Relaxed structures: P63/mmc BaAgP(0001) on R-3m Bi2Te2Se(0001)

2 cells of BaAgP(0001) on 2 of Bi2Te2Se(0001), with [11-20] along [1-210]; the film is strained by −4.0% and −4.0% in the plane and +3.6% along its normal. The learned potential PET-MAD placed the film on the substrate, for up to three pairs of terminations. DFT then relaxed up to 6 Å on each side of the interface, with the rest of the substrate held and the rest of the film rigid, and the same atoms of each slab alone.

The interface (10 Ag, 10 Ba, 12 Bi, 10 P, 6 Se and 12 Te atoms), relaxed in r2SCAN+rVV10:
60
Lattice="4.3063 0 0 0 7.4588 0 0 0 67.2" pbc="T T F"
Te 0.008 0.005 7.228
Te 2.162 3.734 7.228
Bi 2.159 1.248 8.983
Bi 0.006 4.977 8.983
Se 0.005 2.49 10.834
Se 2.158 6.219 10.834
Bi 0 0 12.67
Bi 2.153 3.729 12.67
Te 2.153 1.243 14.429
Te 0 4.973 14.429
Te 0 2.486 17.533
Te 2.153 6.216 17.533
Bi 0 0 19.292
Bi 2.153 3.729 19.292
Se 2.153 1.243 21.139
Se 0 4.973 21.139
Bi 0 2.486 22.985
Bi 2.153 6.216 22.985
Te 0 0 24.744
Te 2.153 3.729 24.744
Te 2.153 1.243 27.848
Te 0 4.973 27.848
Bi 0 2.486 29.607
Bi 2.153 6.216 29.607
Se 4.303 0.013 31.505
Se 2.151 3.752 31.503
Bi 2.148 1.196 33.238
Bi 4.303 5.016 33.24
Te 4.298 2.56 35.01
Te 2.149 6.232 35.064
Ba 2.137 1.367 37.612
Ag 2.135 6.114 39.49
P 4.288 0.017 39.629
Ag 4.288 2.565 39.742
P 2.134 3.716 39.984
Ba 2.134 1.195 41.991
Ba 4.287 5.04 41.986
Ag 4.287 0.011 44.325
P 4.287 2.497 44.325
Ag 2.134 3.74 44.325
P 2.134 6.226 44.325
Ba 2.134 1.254 46.621
Ba 4.287 4.983 46.621
P 4.287 0.011 48.918
Ag 4.287 2.497 48.918
P 2.134 3.74 48.918
Ag 2.134 6.226 48.918
Ba 2.134 1.254 51.215
Ba 4.287 4.983 51.215
Ag 4.287 0.011 53.511
P 4.287 2.497 53.511
Ag 2.134 3.74 53.511
P 2.134 6.226 53.511
Ba 2.131 1.316 55.806
Ba 4.283 4.935 55.803
P 4.286 7.453 57.809
Ag 2.134 6.32 58.02
Ag 4.287 2.385 58.313
P 2.133 3.747 58.292
Ba 4.285 5.14 60.04

The strained slab of P63/mmc BaAgP(0001) alone (10 Ag, 10 Ba and 10 P atoms), relaxed in r2SCAN+rVV10:
30
Lattice="4.3063 0 0 0 7.4588 0 0 0 35.84" pbc="T T F"
Ba 2.126 1.437 6.804
P 4.279 0.025 8.5
Ag 2.126 6.127 8.527
Ag 4.279 2.605 8.824
P 2.126 3.734 9.023
Ba 2.124 1.218 11.042
Ba 4.279 5.062 11.025
Ag 4.279 0.03 13.328
P 4.279 2.517 13.328
Ag 2.125 3.76 13.328
P 2.125 6.246 13.328
Ba 2.125 1.273 15.624
Ba 4.279 5.003 15.624
P 4.279 0.03 17.921
Ag 4.279 2.517 17.921
P 2.125 3.76 17.921
Ag 2.125 6.246 17.921
Ba 2.125 1.273 20.218
Ba 4.279 5.003 20.218
Ag 4.279 0.03 22.515
P 4.279 2.517 22.515
Ag 2.125 3.76 22.515
P 2.125 6.246 22.515
Ba 2.123 1.336 24.809
Ba 4.275 4.955 24.806
P 4.278 0.013 26.812
Ag 2.126 6.339 27.023
Ag 4.279 2.404 27.316
P 2.125 3.767 27.295
Ba 4.277 5.16 29.043
